Relaxed structures: Pa-3 CuS2(110) on Ia-3 Sc2O3(110)

3 cells of CuS2(110) on 2 of Sc2O3(110), with [1-11] along [001]; the film is strained by −1.4% and −1.4% in the plane and +1.6% along its normal. The learned potential PET-MAD placed the film on the substrate, for up to three pairs of terminations. DFT then relaxed up to 6 Å on each side of the interface, with the rest of the substrate held and the rest of the film rigid, and the same atoms of each slab alone.

The interface (36 Cu, 144 O, 72 S and 96 Sc atoms), relaxed in r2SCAN+rVV10:
348
Lattice="5.6819 8.0354 0 -11.3638 8.0354 0 0 0 46.08" pbc="T T F"
O 0.885 1.275 6.55
O -8.208 6.831 6.544
O 0.315 6.831 6.544
O -1.956 9.31 6.55
O -6.112 9.026 6.635
O 2.411 9.026 6.635
Sc -3.897 2.942 6.666
O -4.955 4.7 6.707
Sc -6.738 10.978 6.666
O -7.796 12.736 6.707
Sc -6.881 5.369 6.828
Sc 1.642 5.369 6.828
Sc -1.196 1.28 6.851
O -1.998 3.292 6.863
O -3.697 7.355 6.907
O 4.826 7.355 6.907
Sc -4.037 9.315 6.851
O -4.838 11.327 6.863
Sc -10.138 7.319 6.995
Sc -1.615 7.319 6.995
O 0.819 4.048 8.03
Sc -7.284 8.191 8.048
Sc 1.239 8.191 8.048
O -2.022 12.084 8.03
O -7.834 10.309 8.189
O 0.689 10.309 8.189
O -2.148 5.714 8.338
Sc -4.203 6.022 8.289
O -4.989 13.749 8.338
Sc -7.044 14.057 8.289
Sc 1.431 2.044 8.353
Sc -1.41 10.079 8.353
O -6.322 6.366 8.456
O 2.201 6.366 8.456
Sc -1.215 3.912 8.649
Sc -4.056 11.947 8.649
O -0.637 1.825 8.718
O -9.348 8.085 8.709
O -0.825 8.085 8.709
O -3.478 9.86 8.718
Sc -6.876 4.875 9.92
Sc 1.647 4.875 9.92
O -4.745 4.79 10.037
O -3.662 7.302 9.967
O 4.861 7.302 9.967
O -6.51 8.752 9.95
O 2.013 8.752 9.95
O -7.586 12.826 10.037
Sc -1.639 6.75 10.138
Sc -4.48 14.786 10.138
O -2.433 3.157 10.221
Sc -7.302 10.771 10.163
Sc 1.221 10.771 10.163
O -5.274 11.193 10.221
O 1.902 2.85 10.296
O -0.4 5.02 10.296
O -0.94 10.886 10.296
O -3.241 13.055 10.296
Sc -4.477 9.169 10.388
Sc 4.046 9.169 10.388
O -9.194 7.935 11.533
O -0.671 7.935 11.533
O -6.621 5.987 11.606
O 1.902 5.987 11.606
Sc -4.464 6.17 11.606
Sc 4.059 6.17 11.606
O -0.413 2.155 11.781
O -3.254 10.191 11.781
Sc -1.421 4.018 11.855
O -2.428 5.88 11.928
Sc -7.102 8.035 11.855
Sc 1.42 8.035 11.855
Sc -4.261 12.053 11.855
O -5.269 13.916 11.928
Sc -9.741 9.901 12.103
Sc -1.218 9.901 12.103
O -7.584 10.084 12.103
O 0.939 10.084 12.103
O -5.011 8.136 12.177
O 3.512 8.136 12.177
Sc -9.741 6.888 13.346
Sc -1.218 6.888 13.346
O -2.428 3.023 13.431
O -4.743 5.217 13.436
O -5.269 11.058 13.431
O -7.584 13.253 13.436
O -0.413 4.885 13.504
O -3.254 12.921 13.504
Sc -1.218 1.291 13.594
Sc -6.9 5.309 13.594
Sc 1.623 5.309 13.594
Sc -4.059 9.327 13.594
O 1.902 3.248 13.684
O -0.939 11.283 13.684
Sc -4.464 3.157 13.843
O -7.705 7.311 13.753
O 0.818 7.311 13.753
O -10.546 8.762 13.758
O -2.023 8.762 13.758
Sc -7.305 11.192 13.843
O -4.864 8.032 15.012
O 3.659 8.032 15.012
Sc -1.623 4.161 15.086
O -2.17 6.255 15.086
Sc -4.464 12.197 15.086
O -5.011 14.29 15.086
Sc 1.42 2.009 15.334
Sc -4.261 6.027 15.334
Sc 4.261 6.027 15.334
O -7.852 9.715 15.26
O 0.671 9.715 15.26
Sc -1.421 10.044 15.334
O -0.671 2.338 15.408
O -3.512 10.374 15.408
O -6.353 5.798 15.582
O 2.17 5.798 15.582
Sc -6.9 7.892 15.582
Sc 1.623 7.892 15.582
O -3.659 4.021 15.656
O -6.5 12.056 15.656
Sc -1.218 0.861 16.826
Sc -4.059 8.896 16.826
O 2.023 3.291 16.91
O -0.818 4.742 16.915
O -0.818 11.326 16.91
O -3.659 12.777 16.915
O -10.425 8.805 16.984
O -1.902 8.805 16.984
Sc -1.623 6.744 17.074
Sc -7.305 10.762 17.074
Sc 1.218 10.762 17.074
Sc -4.464 14.78 17.074
O -3.78 6.836 17.232
O 4.743 6.836 17.232
O -8.11 7.168 17.164
O 0.413 7.168 17.164
O -6.095 9.03 17.237
O 2.428 9.03 17.237
Sc -7.305 5.165 17.322
Sc 1.218 5.165 17.322
O -3.512 3.917 18.491
O -6.353 11.952 18.491
O -0.939 1.969 18.565
Sc 1.218 2.152 18.565
O -3.78 10.005 18.565
Sc -1.623 10.188 18.565
O -6.095 6.173 18.74
O 2.428 6.173 18.74
Sc -1.421 4.018 18.814
Sc -7.102 8.035 18.814
Sc 1.42 8.035 18.814
Sc -4.261 12.053 18.814
O -8.11 9.898 18.887
O 0.413 9.898 18.887
O 0.671 4.119 19.136
Sc -4.059 5.883 19.062
O -1.902 6.066 19.062
O -2.17 12.154 19.136
Sc -6.9 13.919 19.062
O -4.743 14.101 19.062
Sc -4.059 2.87 20.305
Sc -6.9 10.905 20.305
O -8.11 7.04 20.39
O 0.413 7.04 20.39
O -10.425 9.235 20.395
O -1.902 9.235 20.395
O -6.095 8.903 20.463
O 2.428 8.903 20.463
Sc -1.218 1.291 20.553
Sc -6.9 5.309 20.553
Sc 1.623 5.309 20.553
O -3.78 7.266 20.643
O 4.743 7.266 20.643
Sc -4.059 9.327 20.553
O -2.023 3.294 20.712
O -4.864 4.745 20.717
O -4.864 11.329 20.712
O -7.705 12.78 20.717
Sc -10.146 7.174 20.801
Sc -1.623 7.174 20.801
O -2.041 12.061 21.935
O 0.8 4.035 21.967
Sc -7.311 8.185 22.043
Sc 1.214 8.171 22.029
O -7.834 10.264 22.049
O 0.659 10.25 22.009
O -2.18 5.71 22.244
Sc -4.253 6.034 22.244
O -5.016 13.748 22.224
Sc 1.424 2.015 22.267
Sc 4.256 6.032 22.277
O -6.343 6.372 22.331
O 2.176 6.367 22.328
Sc -1.411 10.039 22.263
Sc -1.208 3.881 22.532
O -3.517 9.815 22.53
Sc -4.044 11.94 22.471
O -0.662 1.794 22.552
O -9.341 8.045 22.59
O -0.834 8.03 22.64
O -4.749 4.77 23.838
Sc -6.885 4.913 23.754
Sc 1.645 4.935 23.787
O 2.072 8.77 23.841
O -3.711 7.313 23.929
O 4.823 7.347 23.884
O -6.462 8.759 23.914
O -7.594 12.83 23.898
Sc 1.234 10.763 23.991
O 1.921 2.849 24.144
Sc -1.641 6.724 24.145
Sc -7.313 10.778 24.063
O -0.971 10.881 24.109
O -5.255 11.204 24.07
Sc -4.503 14.801 24.082
O -2.393 3.15 24.15
O -0.419 5.027 24.229
O -3.235 13.059 24.167
Sc -4.413 9.254 24.271
Sc -1.554 1.205 24.372
Sc -4.497 6.096 25.347
O 1.942 6.148 25.349
O -6.556 6.091 25.378
Sc 4.021 6.242 25.439
O -9.235 8.041 25.358
O -0.732 7.951 25.489
Sc -4.252 12.088 25.548
Sc 1.405 8.073 25.618
O -3.261 10.264 25.611
O -5.358 13.716 25.616
O -0.335 2.219 25.673
Sc -1.379 4.027 25.713
Sc -7.248 8.029 25.675
O -2.627 5.614 25.784
Sc -1.2 9.838 25.825
O 0.816 10.088 25.809
Sc -9.698 9.928 25.866
O -7.628 10.067 25.982
O -5.052 8.135 26.237
O 3.446 8.153 26.206
S -2.826 2.645 27.611
S -4.21 8.06 27.605
S -6.988 12.913 27.708
S 1.652 3.897 27.986
Cu 3.911 8.655 28.041
S -0.173 4.891 28.175
S -7.711 6.928 28.331
S -9.654 7.61 28.425
S -1.845 10.344 28.43
S 0.02 9.513 28.637
Cu -3.839 6.057 28.703
Cu -5.825 11.344 28.726
Cu -0.109 7.15 28.772
Cu -2.018 12.655 28.792
Cu -9.727 9.851 28.873
S 4.233 6.39 29.051
S -5.178 9.194 29.054
S -3.166 3.877 29.171
S -0.501 1.748 29.598
S -2.175 7.243 29.718
S -4.131 12.567 29.666
Cu -1.077 4.003 30.407
Cu -6.741 7.941 30.397
Cu -4.874 14.68 30.424
S 1.314 7.067 30.549
Cu -3.007 9.351 30.459
Cu 0.922 10.615 30.531
Cu 2.771 5.301 30.646
S -5.204 6.14 30.559
S 2.411 8.756 30.571
S -8.26 9.778 30.587
S -7.142 11.477 30.631
S -0.615 12.474 30.581
S -0.033 0.636 31.258
S -3.706 11.429 31.319
S -1.798 6.081 31.35
S 1.022 4.038 31.676
S -8.405 6.733 31.72
S -0.818 9.409 31.741
S -1.95 3.015 32.532
S -3.901 3.542 32.546
S -3.855 8.391 32.508
S -5.813 8.893 32.521
S -5.71 13.74 32.539
Cu -3.878 5.969 32.571
S 3.705 6.23 32.636
Cu -0.102 7.269 32.57
Cu 3.675 8.631 32.583
Cu -9.597 9.931 32.573
Cu -5.778 11.317 32.58
Cu -2 12.636 32.561
S 0.658 5.147 33.374
S -8.812 7.825 33.374
S -1.236 10.504 33.374
S -5.964 5.817 33.804
S 1.612 8.496 33.804
S -7.858 11.174 33.804
S 0.505 2.06 34.614
Cu -1.048 3.923 34.568
Cu 2.763 5.278 34.598
S -2.585 5.794 34.612
S -1.389 7.417 34.614
Cu -6.707 7.956 34.598
S 4.991 8.472 34.612
Cu -2.942 9.28 34.568
Cu 0.869 10.635 34.598
S -4.479 11.151 34.612
S -3.283 12.773 34.614
Cu -4.836 14.637 34.568
S -5.566 4.723 35.457
S 2.01 7.401 35.457
S -7.46 10.08 35.457
S -2.717 2.72 35.809
S -4.611 8.077 35.809
S -6.505 13.434 35.809
S 1.799 4.255 36.587
S -0.127 4.871 36.561
S -7.671 6.933 36.587
S -9.597 7.55 36.561
S -0.095 9.612 36.587
S -2.021 10.228 36.561
Cu -3.867 6.028 36.719
Cu -0.09 7.241 36.7
Cu 3.709 8.707 36.719
Cu -9.56 9.92 36.7
Cu -5.761 11.385 36.719
Cu -1.984 12.598 36.7
S -3.105 3.881 37.45
S 4.47 6.559 37.45
S -4.999 9.238 37.45
S -0.218 1.792 38.1
S -2.112 7.149 38.1
S -4.006 12.506 38.1
Cu 2.801 5.312 38.289
Cu -6.668 7.99 38.289
Cu 0.907 10.669 38.289
Cu -1.075 3.994 38.441
Cu -2.969 9.351 38.441
Cu -4.863 14.708 38.441
S -5.276 6.143 38.734
S 1.306 7.064 38.701
S 2.3 8.821 38.734
S -8.164 9.742 38.701
S -7.17 11.5 38.734
S -0.588 12.421 38.701
S 0.272 0.515 39.609
S -1.622 5.872 39.609
S -3.516 11.229 39.609

The strained slab of Pa-3 CuS2(110) alone (36 Cu and 72 S atoms), relaxed in r2SCAN+rVV10:
108
Lattice="5.6819 8.0354 0 -11.3638 8.0354 0 0 0 25.6" pbc="T T F"
S -2.763 2.507 6.763
S -4.657 7.864 6.763
S -6.551 13.22 6.762
S -0.08 5.003 7.639
S -9.551 7.681 7.639
S -1.974 10.36 7.64
S 1.802 4.255 7.688
S -7.669 6.933 7.688
S -0.093 9.612 7.688
Cu -3.886 6.063 7.894
Cu 3.689 8.741 7.894
Cu -5.78 11.42 7.894
Cu -0.149 7.3 8.071
Cu -9.619 9.978 8.071
Cu -2.043 12.657 8.071
S -3.184 3.805 8.275
S 4.392 6.483 8.274
S -5.078 9.162 8.275
S -0.346 1.881 8.918
S -2.24 7.238 8.918
S -4.134 12.595 8.918
Cu -1.102 4.033 9.658
Cu 2.775 5.286 9.681
Cu -6.695 7.964 9.681
Cu -2.996 9.39 9.658
Cu 0.881 10.643 9.681
Cu -4.89 14.747 9.658
S -6.288 4.449 9.795
S -5.179 6.137 9.811
S 1.288 7.127 9.795
S 2.396 8.816 9.811
S -8.182 9.806 9.795
S -7.073 11.494 9.811
S 0.077 0.746 10.56
S -1.817 6.103 10.56
S -3.711 11.46 10.56
S 1.042 4.081 10.93
S -8.428 6.759 10.93
S -0.852 9.437 10.93
S -1.949 3.056 11.735
S -3.906 3.566 11.749
S 3.67 6.245 11.749
S -3.843 8.413 11.735
S -5.8 8.923 11.749
S -5.737 13.77 11.735
Cu -3.88 5.99 11.806
Cu -0.1 7.302 11.795
Cu 3.696 8.669 11.806
Cu -9.57 9.98 11.795
Cu -5.774 11.347 11.806
Cu -1.994 12.659 11.795
S 0.658 5.18 12.592
S -8.812 7.859 12.592
S -1.236 10.537 12.592
S -5.965 5.851 13.022
S 1.611 8.529 13.022
S -7.859 11.208 13.022
S 0.505 2.093 13.832
Cu -1.048 3.957 13.786
Cu 2.762 5.311 13.817
S -2.585 5.827 13.831
S -1.389 7.45 13.832
Cu -6.707 7.99 13.817
S 4.991 8.506 13.831
Cu -2.942 9.313 13.786
Cu 0.868 10.668 13.817
S -4.479 11.184 13.831
S -3.283 12.807 13.832
Cu -4.836 14.671 13.786
S -5.566 4.756 14.676
S 2.01 7.435 14.676
S -7.46 10.113 14.676
S -2.718 2.753 15.028
S -4.612 8.11 15.028
S -6.506 13.467 15.028
S 1.799 4.288 15.805
S -0.127 4.904 15.78
S -7.671 6.967 15.805
S -9.597 7.583 15.78
S -0.095 9.645 15.805
S -2.021 10.261 15.78
Cu -3.867 6.062 15.938
Cu -0.09 7.275 15.918
Cu 3.709 8.74 15.938
Cu -9.56 9.953 15.918
Cu -5.761 11.419 15.938
Cu -1.984 12.632 15.918
S -3.106 3.914 16.669
S 4.47 6.593 16.669
S -5 9.271 16.669
S -0.218 1.826 17.318
S -2.112 7.182 17.318
S -4.006 12.54 17.318
Cu 2.801 5.345 17.507
Cu -6.669 8.024 17.507
Cu 0.907 10.702 17.507
Cu -1.076 4.027 17.66
Cu -2.97 9.384 17.66
Cu -4.864 14.741 17.66
S 1.306 7.097 17.919
S -8.164 9.776 17.919
S -0.588 12.454 17.919
S -5.276 6.176 17.952
S 2.299 8.855 17.952
S -7.17 11.533 17.952
S 0.271 0.549 18.828
S -1.623 5.906 18.828
S -3.517 11.263 18.828

The interface (36 Cu, 144 O, 72 S and 96 Sc atoms), relaxed in r2SCAN+rVV10:
348
Lattice="5.6819 8.0354 0 -11.3638 8.0354 0 0 0 48" pbc="T T F"
O -3.457 3.939 7.38
O -6.298 11.974 7.38
O -0.845 1.969 7.461
O -3.686 10.005 7.461
Sc 1.154 2.233 7.634
O -5.919 6.439 7.595
O 2.603 6.439 7.595
O -8.202 9.745 7.613
O 0.32 9.745 7.613
Sc -1.688 10.268 7.634
Sc -1.477 3.997 7.803
Sc -7.118 8.003 7.816
Sc 1.405 8.003 7.816
Sc -4.318 12.033 7.803
O 0.702 4.106 7.942
O -2.139 12.142 7.942
Sc -4.03 5.791 7.968
O -1.932 6.009 7.963
Sc -6.871 13.826 7.968
O -4.773 14.044 7.963
Sc -6.973 10.88 8.973
Sc 1.55 10.88 8.973
O -8.107 7.025 9.208
O 0.416 7.025 9.208
Sc -6.882 5.304 9.283
Sc 1.641 5.304 9.283
O -6.138 8.913 9.267
O 2.385 8.913 9.267
O -10.431 9.222 9.289
O -1.908 9.222 9.289
Sc -1.226 1.265 9.366
Sc -4.067 9.301 9.366
O -4.878 4.728 9.512
O -3.774 7.262 9.526
O 4.749 7.262 9.526
O -7.719 12.763 9.512
O -2.062 3.25 9.57
Sc -1.66 7.117 9.616
O -4.903 11.286 9.57
Sc -4.501 15.153 9.616
O 0.826 4.019 10.773
O -7.861 10.264 10.847
O 0.662 10.264 10.847
O -2.015 12.054 10.773
Sc -7.327 8.178 10.909
Sc 1.195 8.178 10.909
Sc 1.421 2.01 11.147
O -2.176 5.679 11.056
Sc -4.273 6.023 11.131
Sc 4.25 6.023 11.131
Sc -1.42 10.045 11.147
O -5.017 13.715 11.056
O -6.356 6.352 11.171
O 2.167 6.352 11.171
O -0.673 1.783 11.372
Sc -1.213 3.865 11.37
O -9.325 8.019 11.442
O -0.803 8.019 11.442
O -3.514 9.818 11.372
Sc -4.054 11.9 11.37
Sc -6.9 4.879 12.594
Sc 1.623 4.879 12.594
O -3.659 7.308 12.678
O 4.864 7.308 12.678
O -6.5 8.759 12.684
O 2.023 8.759 12.684
O -4.743 4.787 12.752
Sc -1.623 6.744 12.842
Sc -7.305 10.762 12.842
Sc 1.218 10.762 12.842
O -7.584 12.823 12.752
Sc -4.464 14.78 12.842
O -2.428 3.15 12.932
O -5.269 11.186 12.932
O 1.902 2.818 13
O -0.413 5.013 13.006
O -0.939 10.853 13
O -3.254 13.048 13.006
Sc -1.623 1.148 13.09
Sc -4.464 9.183 13.09
O -6.621 5.987 14.333
O 1.902 5.987 14.333
Sc -4.464 6.17 14.333
Sc 4.059 6.17 14.333
O -9.194 7.935 14.26
O -0.671 7.935 14.26
O -0.413 2.155 14.508
O -3.254 10.191 14.508
Sc -1.421 4.018 14.582
Sc -7.102 8.035 14.582
Sc 1.42 8.035 14.582
Sc -4.261 12.053 14.582
O -2.428 5.88 14.655
O -5.269 13.916 14.655
Sc -9.741 9.901 14.83
Sc -1.218 9.901 14.83
O -7.584 10.084 14.83
O 0.939 10.084 14.83
O -5.011 8.136 14.904
O 3.512 8.136 14.904
Sc -9.741 6.888 16.073
Sc -1.218 6.888 16.073
O -2.428 3.023 16.158
O -0.413 4.885 16.232
O -4.743 5.217 16.163
O -5.269 11.058 16.158
O -3.254 12.921 16.232
O -7.584 13.253 16.163
Sc -1.218 1.291 16.321
Sc -6.9 5.309 16.321
Sc 1.623 5.309 16.321
Sc -4.059 9.327 16.321
O 1.902 3.248 16.411
O -0.939 11.283 16.411
O -7.705 7.311 16.48
O 0.818 7.311 16.48
O -10.546 8.762 16.485
O -2.023 8.762 16.485
Sc -4.464 3.157 16.57
Sc -7.305 11.192 16.57
O -4.864 8.032 17.739
O 3.659 8.032 17.739
Sc -1.623 4.161 17.813
O -2.17 6.255 17.813
Sc -4.464 12.197 17.813
O -5.011 14.29 17.813
O -7.852 9.715 17.987
O 0.671 9.715 17.987
Sc 1.42 2.009 18.061
O -0.671 2.338 18.135
Sc -4.261 6.027 18.061
Sc 4.261 6.027 18.061
Sc -1.421 10.044 18.061
O -3.512 10.374 18.135
O -6.353 5.798 18.309
O 2.17 5.798 18.309
Sc -6.9 7.892 18.309
Sc 1.623 7.892 18.309
O -3.659 4.021 18.383
O -6.5 12.056 18.383
Sc -1.218 0.861 19.553
O 2.023 3.291 19.637
O -0.818 4.742 19.642
Sc -4.059 8.896 19.553
O -0.818 11.326 19.637
O -3.659 12.777 19.642
O -10.425 8.805 19.711
O -1.902 8.805 19.711
Sc -1.623 6.744 19.801
Sc -7.305 10.762 19.801
Sc 1.218 10.762 19.801
Sc -4.464 14.78 19.801
O -8.11 7.168 19.891
O 0.413 7.168 19.891
Sc -7.305 5.165 20.049
Sc 1.218 5.165 20.049
O -3.78 6.836 19.959
O 4.743 6.836 19.959
O -6.095 9.03 19.965
O 2.428 9.03 19.965
O -3.512 3.917 21.218
O -6.353 11.952 21.218
O -0.939 1.969 21.292
Sc 1.218 2.152 21.292
O -3.78 10.005 21.292
Sc -1.623 10.188 21.292
Sc -1.421 4.018 21.541
O -6.095 6.173 21.467
O 2.428 6.173 21.467
Sc -7.102 8.035 21.541
Sc 1.42 8.035 21.541
Sc -4.261 12.053 21.541
O -8.11 9.898 21.614
O 0.413 9.898 21.614
Sc -4.059 5.883 21.789
O -1.902 6.066 21.789
Sc -6.9 13.919 21.789
O -4.743 14.101 21.789
O 0.671 4.119 21.863
O -2.17 12.154 21.863
Sc -4.041 2.905 23.002
Sc -6.889 10.898 23.038
O -8.109 7.041 23.125
O 0.414 7.012 23.084
O 2.444 8.912 23.121
O -10.418 9.24 23.141
O -1.875 9.176 23.093
Sc 1.639 5.291 23.237
O -6.099 8.904 23.209
Sc -4.04 9.31 23.248
Sc -1.242 1.296 23.268
Sc -6.846 5.312 23.257
O -4.836 4.766 23.41
O -3.76 7.262 23.362
O 4.736 7.259 23.36
O -4.848 11.33 23.407
O -7.718 12.758 23.417
O -1.998 3.311 23.472
Sc -1.629 7.146 23.513
Sc -4.475 15.202 23.477
O -1.888 11.957 24.634
Sc 1.237 8.201 24.679
O 0.668 10.237 24.666
O 0.896 3.978 24.815
Sc -7.269 8.141 24.813
O -7.906 10.243 24.809
O -5.026 13.726 24.864
O -2.143 5.683 24.989
O 2.17 6.391 25.015
Sc -9.966 9.972 24.997
Sc -1.379 9.973 25.028
Sc -4.242 6.062 25.106
O -6.315 6.345 25.071
Sc -7.122 14.001 25.065
O -0.682 1.781 25.238
O -3.451 9.814 25.191
Sc -3.95 11.961 25.194
Sc -1.207 3.863 25.421
O -9.338 8.016 25.374
O -0.763 7.984 25.372
O 2.185 8.831 26.329
O -4.697 4.61 26.377
Sc 1.56 5.093 26.374
Sc -1.1 12.744 26.36
O 4.921 7.231 26.504
O -5.191 11.199 26.522
O -7.882 12.621 26.502
O -3.52 7.407 26.613
O -6.369 8.81 26.553
Sc 1.236 10.708 26.592
Sc -7.048 10.793 26.64
O -3.104 13.304 26.629
Sc -4.475 14.713 26.562
Sc -1.599 6.732 26.702
Sc 4.027 9.02 26.846
Sc -4.464 9.189 26.805
O -0.362 5.124 26.886
O -0.786 10.7 26.869
O -2.293 3.016 27.059
O 1.199 2.115 27.291
S -9.102 10.54 28.392
S 0.354 7.794 28.481
Cu -1.763 3.482 28.823
S -7.162 5.133 28.845
S -2.29 5.631 29.31
S -4.155 10.467 29.283
S 3.493 8.337 29.369
S -6.07 11.262 29.415
S -4.256 6.068 29.515
S 5.422 7.74 29.497
Cu -0.387 9.623 29.607
Cu 1.424 4.211 29.679
Cu -7.987 6.957 29.796
Cu -5.918 13.503 29.843
Cu -4.167 8.295 29.873
S -8.778 9.042 29.937
S 0.769 6.43 30.003
S -0.975 11.807 30.247
S -0.349 3.037 30.49
S -2.015 8.423 30.704
S -3.867 13.646 30.801
Cu -1.253 6.314 31.418
Cu 2.441 7.56 31.373
Cu -10.758 8.886 31.387
Cu -7.061 10.314 31.4
S -3.537 3.082 31.494
S 2.783 4.074 31.532
Cu -5.011 4.941 31.517
S 0.996 9.475 31.533
S 3.944 5.743 31.551
S -5.558 8.51 31.621
Cu -3.087 11.585 31.557
S -6.651 6.817 31.678
S -0.653 4.17 32.179
S -2.404 9.521 32.377
S -4.332 14.791 32.412
S -3.387 6.177 32.712
S 4.209 8.83 32.7
S -5.24 11.528 32.719
S -9.901 9.877 33.441
Cu -2.234 2.935 33.51
Cu 1.488 4.25 33.528
S 1.579 6.655 33.476
S -0.371 7.198 33.496
S -7.934 9.392 33.472
Cu -7.933 6.953 33.623
Cu -4.135 8.313 33.581
Cu -0.311 9.608 33.567
S -0.279 12.024 33.574
S -2.225 12.55 33.592
Cu -6.054 13.624 33.578
S -2.984 5.069 34.365
S 4.592 7.747 34.365
S -4.878 10.425 34.365
S -5.831 7.076 34.795
S 1.745 9.755 34.795
S -7.725 12.433 34.795
Cu 0.616 0.935 35.56
S -0.937 2.799 35.605
S 0.259 4.421 35.604
Cu -5.088 4.938 35.59
Cu -1.278 6.292 35.56
S -9.21 7.1 35.604
Cu 2.488 7.616 35.59
S -2.831 8.156 35.605
S -1.635 9.778 35.604
Cu -6.982 10.295 35.59
Cu -3.172 11.649 35.56
S -4.725 13.513 35.605
S 3.24 5.493 36.449
S -6.23 8.171 36.449
S 1.346 10.85 36.449
S 0.392 7.495 36.801
S -9.078 10.174 36.801
S -1.502 12.852 36.801
S -2.199 5.344 37.553
S -4.124 5.96 37.578
S 5.377 8.023 37.553
S 3.452 8.639 37.578
S -4.093 10.701 37.553
S -6.018 11.317 37.578
Cu -2.236 2.974 37.692
Cu 1.542 4.187 37.711
Cu -7.928 6.866 37.711
Cu -4.13 8.331 37.692
Cu -0.352 9.544 37.711
Cu -6.024 13.688 37.692
S 0.78 6.335 38.442
S -8.69 9.013 38.442
S -1.114 11.691 38.442
S -0.213 3.066 39.092
S -2.107 8.423 39.092
S -4.001 13.78 39.092
Cu -5.127 4.904 39.281
Cu 2.449 7.582 39.281
Cu -7.021 10.261 39.281
Cu -1.25 6.222 39.433
Cu -10.72 8.9 39.433
Cu -3.144 11.579 39.433
S -3.632 3.152 39.693
S 3.944 5.83 39.693
S -6.519 6.751 39.725
S -5.526 8.508 39.693
S 1.057 9.429 39.725
S -8.413 12.108 39.725
S -0.703 4.343 40.601
S -2.597 9.7 40.601
S -4.491 15.057 40.601
